Relaxed structures from a DFT study of Y in place of Hf paired with a vacancy of O at the 180° domain wall on (010) in polar orthorhombic (Pca21) Hf0.5Zr0.5O2

They can include metastable forms and reference structures, such as a clean host or a free molecule. Learned potentials proposed many of the starting structures, and made any amorphous part.

The defect with the wall at one place (Hf35O143YZr36, charge +1), relaxed in r2SCAN+rVV10:
215
Lattice="5.0629 5.2509 0 -5.0629 5.2509 0 -0.0001 0.0004 45.5355" pbc="T T T"
O -1.257 4.103 0.017
O 3.806 4.103 0.017
O -3.808 6.327 0.021
O 1.255 6.327 0.021
Hf 0.046 2.563 1.207
Zr -2.443 5.351 1.232
Zr 2.619 5.352 1.232
Hf 0.046 7.814 1.207
O 1.773 1.963 2.238
O 1.773 7.214 2.238
O -0.755 0.819 2.278
O -0.755 6.069 2.278
O -0.827 3.476 2.798
O -3.36 4.554 2.847
O 1.703 4.554 2.847
O -0.827 8.727 2.798
Zr -2.545 2.806 3.877
Zr 2.518 2.806 3.877
Hf -0.016 5.142 3.896
Hf -0.016 10.393 3.896
O -1.259 1.465 4.898
O -3.806 6.488 4.896
O 1.257 6.488 4.896
O -1.259 6.716 4.898
O 1.265 3.869 5.254
O -1.25 4.082 5.253
O 3.813 4.082 5.253
O 1.265 9.12 5.254
Hf -0.001 2.505 6.238
Zr -2.531 5.444 6.244
Zr 2.532 5.444 6.245
Hf -0.001 7.756 6.238
O 1.804 1.978 7.242
O 1.804 7.229 7.242
O -0.718 0.77 7.269
O -0.718 6.022 7.269
O -0.705 3.389 7.929
O -0.705 8.64 7.929
O -3.247 4.609 7.955
O 1.816 4.609 7.956
Zr -2.522 2.82 8.918
Zr 2.541 2.819 8.918
Hf 0.007 5.13 8.926
Hf 0.007 10.381 8.926
O -1.255 1.457 9.949
O -3.803 6.493 9.947
O 1.26 6.493 9.947
O -1.255 6.708 9.95
O 1.277 3.854 10.3
O -1.24 4.099 10.296
O 3.823 4.099 10.296
O 1.277 9.105 10.3
Hf -0.01 2.518 11.269
Zr -2.54 5.43 11.291
Zr 2.523 5.43 11.29
Hf -0.01 7.769 11.269
O 1.667 1.901 12.372
O -0.864 6.136 12.429
O 4.199 6.135 12.428
O 1.668 7.152 12.371
O -0.742 3.462 12.9
O -3.275 4.575 12.949
O 1.788 4.574 12.947
O -0.741 8.714 12.901
Zr -2.406 2.718 13.921
Zr -2.405 7.969 13.92
Hf -4.989 5.19 13.955
Hf 0.075 5.189 13.953
O -1.273 1.476 15.198
O 1.308 3.685 15.168
O -1.207 4.176 15.206
O 3.856 4.176 15.209
O -3.828 6.388 15.234
O 1.235 6.39 15.232
O -1.274 6.726 15.199
O 1.306 8.937 15.171
Hf -0.023 2.691 16.369
Zr -2.592 5.146 16.385
Zr 2.467 5.146 16.388
Hf -0.025 7.94 16.368
O -1.75 3.29 17.431
O -1.75 8.544 17.433
O 0.771 4.438 17.461
O 0.786 9.676 17.477
O 0.803 1.79 18.003
O -1.726 5.937 18.043
O 3.335 5.941 18.047
O 0.799 7.042 18.006
Zr -2.526 7.696 19.039
Zr 2.524 7.705 19.035
Hf 0.007 0.108 19.053
Hf 0.004 5.357 19.058
O 1.26 3.787 20.083
O -1.263 4.016 20.095
O 3.813 4.019 20.092
O 1.25 9.032 20.124
O -1.295 1.389 20.439
O -1.287 6.642 20.439
O -3.842 6.401 20.451
O 1.219 6.412 20.456
Hf -0.019 2.736 21.393
Zr -2.544 5.051 21.425
Zr 2.529 5.068 21.399
Hf -0.016 7.986 21.416
O -1.803 8.551 22.424
O -1.793 3.275 22.462
O 0.75 4.45 22.456
O 0.772 9.672 22.582
O 0.672 1.838 23.089
O -1.801 5.916 23.101
O 0.68 7.12 23.142
O 3.204 5.924 23.156
Zr -2.613 7.691 24.04
Hf -0.082 0.127 24.128
Hf -0.008 5.337 24.054
Zr 2.462 7.702 24.121
O 1.203 3.741 25.147
O -1.306 4.03 25.084
O 3.756 3.969 25.114
O -3.848 6.356 25.449
O -1.328 6.616 25.417
O -1.318 1.418 25.494
O 1.192 6.356 25.465
O 1.205 9.04 25.515
Zr -2.426 5.136 26.418
Hf -0.04 2.748 26.517
Zr 2.505 5.062 26.493
Hf -0.12 7.821 26.468
O -1.809 3.425 27.525
O 0.745 4.475 27.523
O -1.538 8.757 27.625
O 0.902 1.73 27.983
O -1.659 6.05 28.068
O 3.18 6.057 28.103
O 0.748 7.261 28.165
Y -0.089 0.121 29.243
Hf 0.027 5.403 29.224
Zr -2.512 7.698 29.249
Zr 2.549 7.717 29.238
O 1.211 3.821 30.14
O -1.27 4.052 30.169
O 1.258 9.048 30.193
O 3.707 3.948 30.289
O 1.262 6.442 30.546
O -1.238 6.619 30.533
O -1.28 1.398 30.597
O -3.754 6.536 30.599
Hf 0 2.769 31.578
Zr -2.546 5.074 31.581
Zr 2.5 5.056 31.618
Hf -0.012 8.018 31.585
O -1.839 3.276 32.527
O 0.676 9.773 32.542
O 0.681 4.508 32.554
O -1.827 8.514 32.587
O 0.711 7.117 33.236
O 0.683 1.883 33.26
O -1.816 5.903 33.265
O 3.239 5.899 33.282
Hf 0 0.138 34.277
Hf 0 5.393 34.281
Zr -2.536 7.684 34.286
Zr 2.54 7.692 34.264
O 1.246 3.825 35.228
O -1.268 4.003 35.226
O 3.796 4.005 35.24
O 1.247 9.071 35.219
O -1.255 1.375 35.621
O -3.805 6.442 35.627
O 1.261 6.452 35.618
O -1.253 6.62 35.622
Hf 0 2.763 36.612
Zr -2.532 5.056 36.621
Zr 2.53 5.063 36.62
Hf 0.002 8.017 36.61
O -1.826 3.266 37.575
O 0.695 4.503 37.603
O -1.827 8.518 37.577
O 0.699 9.751 37.604
O 0.696 1.874 38.285
O -1.823 5.896 38.31
O 3.242 5.897 38.311
O 0.699 7.124 38.283
Hf -0.002 0.131 39.303
Hf -0.003 5.383 39.302
Zr -2.536 7.69 39.297
Zr 2.527 7.689 39.298
O 1.248 3.806 40.285
O -1.267 4.011 40.283
O 3.796 4.012 40.284
O 1.248 9.056 40.285
O -1.26 1.393 40.648
O -3.807 6.422 40.645
O 1.257 6.422 40.645
O -1.26 6.645 40.648
Hf 0.013 2.744 41.643
Hf 0.013 7.995 41.643
Zr -2.521 5.077 41.662
Zr 2.542 5.077 41.662
O -1.708 3.328 42.691
O -4.242 4.41 42.741
O 0.821 4.41 42.74
O -1.709 8.579 42.691
O 0.747 1.817 43.265
O -1.78 5.92 43.304
O 3.282 5.92 43.305
O 0.747 7.068 43.265
Hf -0.051 0.071 44.332
Zr 2.439 2.532 44.308
Hf -0.051 5.322 44.332
Zr 2.439 7.783 44.308
O -1.26 1.557 45.52
O 1.253 3.782 45.523
O -1.26 6.808 45.52
O 1.253 9.032 45.523

The defect with the wall at one place (Hf35O143YZr36, charge +1), relaxed in r2SCAN+rVV10:
215
Lattice="5.0629 5.2509 0 -5.0629 5.2509 0 -0.0001 0.0004 45.5355" pbc="T T T"
O -1.308 4.128 0.031
O 3.756 4.127 0.035
O -3.914 6.344 0.011
O 1.148 6.345 0.011
Hf -0.044 2.583 1.174
Zr -2.531 5.376 1.193
Zr 2.53 5.377 1.196
Hf -0.044 7.834 1.174
O 1.69 1.991 2.226
O 1.692 7.243 2.224
O -0.841 6.092 2.265
O 4.226 6.089 2.264
O -0.879 3.486 2.802
O -0.874 8.732 2.81
O -3.415 4.593 2.851
O 1.651 4.595 2.851
Zr -2.62 2.842 3.843
Zr 2.447 2.83 3.846
Hf -0.089 5.17 3.865
Hf 4.977 5.167 3.865
O 1.177 1.264 4.886
O -1.342 1.49 4.885
O 1.172 6.531 4.884
O -1.345 6.74 4.897
O 1.2 3.902 5.246
O -1.318 4.116 5.241
O 3.749 4.113 5.254
O 1.203 9.154 5.264
Hf -0.075 2.535 6.199
Zr -2.606 5.47 6.226
Zr 2.461 5.487 6.193
Hf -0.077 7.791 6.218
O 1.735 2.011 7.22
O 1.739 7.264 7.238
O -0.787 6.054 7.253
O 4.272 6.052 7.261
O -0.785 3.414 7.892
O 1.754 4.647 7.929
O -0.742 8.669 7.946
O -3.308 4.655 8.007
Zr -2.605 2.863 8.908
Zr 2.45 2.89 8.874
Hf -0.038 5.141 8.869
Hf 4.982 5.188 8.918
O 1.187 1.333 9.92
O -1.325 1.51 9.947
O 1.175 6.549 9.931
O -1.352 6.732 9.899
O -1.292 4.12 10.222
O 1.186 3.866 10.283
O 3.72 4.168 10.269
O 1.22 9.221 10.454
Zr -2.505 5.538 11.13
Hf -0.116 2.526 11.302
Zr 2.394 5.477 11.301
Hf -0.114 7.804 11.281
O -0.898 6.104 12.322
O 3.91 6.279 12.432
O 1.526 7.277 12.391
O 1.469 1.554 12.484
O -1.111 3.606 12.804
O -0.955 8.725 12.834
O 1.559 4.405 12.859
Zr -2.435 2.569 14.029
Zr 2.515 2.759 14.028
Hf -0.057 5.106 13.99
Y -0.039 10.442 13.977
O -1.18 6.677 14.95
O 1.32 6.333 14.999
O -1.208 1.435 15.126
O -3.686 6.455 15.1
O 1.322 9 15.101
O 1.244 3.8 15.313
O -1.23 4.019 15.331
O 3.768 3.961 15.408
Hf 0.051 7.726 16.343
Hf 0.072 2.458 16.448
Zr -2.455 5.392 16.395
Zr 2.558 5.355 16.425
O -0.666 5.982 17.345
O 1.843 7.202 17.319
O 1.851 1.932 17.404
O 4.369 5.964 17.41
O -0.727 3.375 18.041
O -3.283 4.529 18.004
O -0.697 8.587 18.035
O 1.784 4.54 18.07
Zr -2.532 2.765 19.064
Zr 2.55 2.775 19.1
Hf -0.004 5.088 19.088
Hf 0.007 10.319 19.082
O -1.242 1.405 20.038
O -3.784 6.45 20.04
O 1.279 6.46 20.026
O -1.234 6.648 20.037
O 1.254 3.846 20.427
O -1.262 4.025 20.415
O 3.811 4.025 20.427
O 1.268 9.082 20.408
Hf 0 2.454 21.419
Zr -2.526 5.402 21.433
Zr 2.536 5.41 21.43
Hf 0.009 7.708 21.425
O 1.826 1.949 22.381
O -0.695 5.967 22.408
O 4.363 5.968 22.412
O 1.825 7.199 22.381
O -0.71 3.349 23.082
O -3.256 4.567 23.11
O 1.815 4.572 23.115
O -0.705 8.596 23.087
Zr -2.537 2.781 24.109
Zr 2.525 2.781 24.105
Hf -0.005 5.088 24.112
Hf -0.008 10.34 24.114
O -1.257 1.417 25.09
O -3.805 6.459 25.087
O 1.258 6.46 25.087
O -1.257 6.667 25.088
O -1.271 4.05 25.447
O 3.792 4.05 25.449
O 1.246 3.827 25.451
O 1.247 9.078 25.452
Hf -0.028 2.481 26.455
Zr -2.556 5.396 26.471
Zr 2.506 5.396 26.471
Hf -0.029 7.731 26.454
O 1.697 1.898 27.492
O -0.834 6.06 27.539
O 4.229 6.06 27.54
O 1.696 7.149 27.492
O -0.772 3.405 28.07
O -3.309 4.556 28.108
O 1.754 4.556 28.108
O -0.772 8.656 28.071
Zr -2.472 2.7 29.121
Zr 2.591 2.7 29.121
Hf 0.025 5.158 29.142
Hf 0.025 10.409 29.142
O -1.278 1.453 30.328
O 1.225 3.679 30.327
O -3.829 6.385 30.347
O 1.233 6.385 30.347
O -1.278 6.704 30.328
O 1.225 8.93 30.327
O -1.292 4.159 30.358
O 3.771 4.159 30.358
Hf -0.084 2.678 31.553
Zr -2.652 5.139 31.576
Zr 2.411 5.139 31.576
Hf -0.084 7.929 31.553
O -1.81 3.284 32.578
O 0.716 4.428 32.616
O -1.81 8.535 32.578
O 0.716 9.679 32.616
O 0.793 1.768 33.135
O 0.793 7.019 33.135
O -1.738 5.947 33.184
O 3.325 5.947 33.185
Hf -0.023 0.105 34.239
Hf -0.023 5.356 34.239
Zr -2.558 7.693 34.223
Zr 2.506 7.693 34.223
O 1.216 3.784 35.236
O -1.301 4.013 35.233
O 3.762 4.013 35.233
O 1.216 9.034 35.236
O -1.304 1.379 35.592
O -3.853 6.419 35.591
O 1.21 6.419 35.591
O -1.304 6.631 35.592
Hf -0.044 2.747 36.581
Zr -2.576 5.057 36.589
Zr 2.487 5.057 36.589
Hf -0.044 7.998 36.581
O -1.852 3.272 37.579
O 0.668 4.485 37.606
O -1.852 8.523 37.579
O 0.668 9.735 37.606
O 0.658 1.863 38.267
O -1.865 5.897 38.294
O 3.198 5.897 38.294
O 0.658 7.114 38.267
Hf -0.056 0.124 39.269
Hf -0.056 5.375 39.269
Zr -2.591 7.687 39.262
Zr 2.472 7.687 39.262
O 1.2 3.8 40.285
O -1.315 4.014 40.283
O 3.748 4.014 40.283
O 1.2 9.051 40.285
O -1.327 1.4 40.637
O -3.874 6.411 40.634
O 1.189 6.411 40.634
O -1.327 6.651 40.637
Hf -0.046 2.742 41.611
Zr -2.578 5.078 41.633
Zr 2.485 5.078 41.633
Hf -0.046 7.993 41.611
O -1.733 3.352 42.704
O -1.732 8.603 42.705
O 0.798 4.381 42.761
O 0.798 9.632 42.761
O 0.681 1.8 43.241
O 0.681 7.051 43.241
O -1.849 5.934 43.288
O 3.213 5.933 43.289
Zr 2.344 2.547 44.264
Hf -0.131 5.326 44.298
Hf 4.931 5.325 44.298
Zr 2.345 7.798 44.264
O -1.365 1.58 45.504
O 1.2 3.796 45.527
O -1.365 6.831 45.504
O 1.201 9.047 45.527

The defect with the wall at one place (Hf35O143YZr36, charge +1), relaxed in r2SCAN+rVV10:
215
Lattice="5.0629 5.2509 0 -5.0629 5.2509 0 -0.0001 0.0004 45.5355" pbc="T T T"
O -1.237 4.102 0.004
O 3.826 4.102 0.004
O -3.792 6.324 0.006
O 1.271 6.324 0.006
Hf 0.061 2.557 1.196
Zr -2.432 5.345 1.22
Zr 2.631 5.345 1.22
Hf 0.061 7.808 1.196
O 1.784 1.952 2.229
O 1.784 7.203 2.229
O -0.742 0.808 2.267
O -0.742 6.059 2.267
O -0.818 3.463 2.791
O -3.35 4.546 2.841
O 1.713 4.546 2.841
O -0.818 8.713 2.791
Zr -2.54 2.796 3.871
Zr 2.522 2.796 3.871
Hf -0.011 5.129 3.888
Hf -0.011 10.38 3.888
O -1.259 1.45 4.894
O -3.805 6.477 4.891
O 1.258 6.477 4.891
O -1.259 6.701 4.894
O 1.266 3.858 5.252
O -1.248 4.068 5.25
O 3.815 4.068 5.251
O 1.266 9.108 5.252
Hf -0.002 2.49 6.235
Zr -2.532 5.43 6.242
Zr 2.531 5.431 6.241
Hf -0.002 7.741 6.235
O 1.812 1.97 7.233
O 1.812 7.221 7.233
O -0.708 0.747 7.259
O -0.708 5.998 7.259
O -0.709 3.366 7.937
O -0.71 8.617 7.938
O -3.251 4.6 7.965
O 1.813 4.601 7.965
Zr -2.545 2.81 8.923
Zr 2.518 2.81 8.922
Hf -0.014 5.105 8.93
Hf -0.015 10.356 8.931
O -1.278 1.421 9.928
O -3.824 6.495 9.924
O 1.238 6.495 9.926
O -1.279 6.671 9.927
O 1.253 3.866 10.319
O 3.8 4.049 10.319
O -1.263 4.051 10.316
O 1.253 9.117 10.319
Hf -0.02 2.48 11.268
Zr -2.551 5.432 11.272
Zr 2.512 5.43 11.276
Hf -0.02 7.73 11.268
O 1.8 1.965 12.275
O -0.725 5.995 12.304
O 4.345 5.992 12.303
O 1.799 7.215 12.277
O -0.708 3.359 12.984
O -3.252 4.597 13.014
O 1.82 4.602 13.017
O -0.702 8.601 12.992
Zr -2.548 2.814 13.954
Zr 2.521 2.796 13.96
Hf -0.015 5.105 13.965
Hf -0.013 10.349 13.963
O -1.284 1.424 14.974
O -3.828 6.474 14.972
O 1.231 6.496 14.986
O -1.288 6.67 14.995
O 1.254 3.852 15.349
O -1.263 4.064 15.345
O 3.806 4.055 15.364
O 1.261 9.101 15.381
Hf -0.031 2.486 16.295
Zr -2.566 5.409 16.334
Zr 2.514 5.432 16.291
Hf -0.028 7.738 16.329
O 1.738 1.922 17.329
O -0.801 6.033 17.396
O 4.285 6.024 17.386
O 1.736 7.16 17.405
O -0.757 3.377 17.968
O 1.813 4.548 17.988
O -0.688 8.617 18.04
O -3.282 4.567 18.101
Hf 0.082 5.116 18.944
Zr -2.522 2.802 19.032
Zr 2.531 2.766 18.966
Hf -0.007 10.427 19.018
O -1.243 1.532 20.149
O -3.782 6.45 20.064
O -1.273 6.723 20.141
O -1.224 4.191 20.243
O 1.254 6.441 20.159
O 1.234 3.725 20.271
O 3.754 4.175 20.292
O 1.272 9.083 20.614
Zr -2.467 5.426 21.33
Hf -0.11 7.792 21.446
Hf -0.118 2.687 21.503
Zr 2.484 5.318 21.451
O -1.641 3.72 22.615
O 1.289 1.532 22.68
O 1.104 4.313 22.656
O -1.238 6.329 22.735
O 3.722 6.423 22.71
O 1.195 7.016 22.824
O -1.168 8.951 22.753
Y 0.003 0.113 24.102
Zr -2.402 2.532 24.122
Hf 0.09 5.383 24.105
Zr -2.436 7.842 24.094
O 1.268 3.791 25.129
O 1.303 9.014 25.054
O -1.201 4.143 25.157
O 3.756 4.066 25.267
O -1.174 6.725 25.319
O -1.215 1.457 25.429
O 1.321 6.421 25.387
O -3.68 6.54 25.448
Hf 0.056 2.765 26.513
Zr -2.509 5.129 26.502
Hf 0.029 8.036 26.491
Zr 2.53 5.1 26.559
O -1.77 3.297 27.455
O -4.298 4.523 27.452
O 0.764 4.492 27.513
O -1.736 8.54 27.528
O -1.706 5.945 28.14
O 0.818 7.102 28.103
O 0.796 1.863 28.156
O 3.354 5.939 28.177
Hf 0.068 0.144 29.201
Hf 0.063 5.407 29.207
Zr -2.472 7.709 29.211
Zr 2.604 7.713 29.179
O -1.214 4.029 30.148
O 1.299 9.077 30.137
O 1.301 3.829 30.16
O 3.851 4.032 30.17
O -1.191 1.393 30.533
O -3.744 6.449 30.544
O 1.322 6.465 30.529
O -1.194 6.641 30.532
Hf 0.053 2.775 31.545
Hf 0.056 8.033 31.544
Zr -2.478 5.069 31.554
Zr 2.583 5.078 31.553
O -1.779 3.273 32.496
O -4.314 4.518 32.526
O 0.742 4.522 32.527
O -1.777 8.527 32.501
O 0.754 1.885 33.214
O -1.764 5.91 33.237
O 3.301 5.91 33.24
O 0.757 7.134 33.21
Hf 0.057 0.147 34.242
Hf 0.057 5.398 34.242
Zr -2.476 7.697 34.235
Zr 2.587 7.696 34.236
O 1.301 3.828 35.198
O -1.215 4.01 35.195
O 3.848 4.011 35.197
O 1.301 9.078 35.198
O -1.203 1.381 35.59
O -3.75 6.455 35.588
O 1.314 6.456 35.587
O -1.204 6.633 35.588
Hf 0.051 2.771 36.58
Zr -2.482 5.066 36.587
Zr 2.581 5.066 36.587
Hf 0.05 8.023 36.58
O -1.775 3.277 37.55
O -4.316 4.509 37.578
O 0.746 4.509 37.578
O -1.776 8.528 37.55
O 0.742 1.879 38.255
O -1.778 5.906 38.281
O 3.284 5.906 38.282
O 0.742 7.13 38.255
Hf 0.035 0.136 39.275
Hf 0.035 5.387 39.275
Zr -2.497 7.697 39.268
Zr 2.565 7.697 39.268
O 1.283 3.808 40.265
O -1.231 4.019 40.263
O 3.832 4.019 40.264
O 1.283 9.059 40.265
O -1.227 1.4 40.624
O -3.773 6.425 40.621
O 1.29 6.425 40.621
O -1.227 6.651 40.624
Hf 0.045 2.747 41.622
Zr -2.489 5.08 41.64
Zr 2.574 5.08 41.64
Hf 0.045 7.998 41.622
O -1.675 3.333 42.677
O -4.207 4.41 42.727
O 0.856 4.41 42.727
O -1.675 8.584 42.677
O 0.773 1.815 43.246
O 0.773 7.066 43.246
O -1.753 5.925 43.284
O 3.31 5.925 43.284
Hf -0.032 0.068 44.314
Hf -0.031 5.319 44.314
Zr -2.602 7.783 44.289
Zr 2.461 7.783 44.289
O -1.246 1.553 45.508
O 1.273 3.775 45.514
O -1.246 6.804 45.508
O 1.273 9.026 45.514
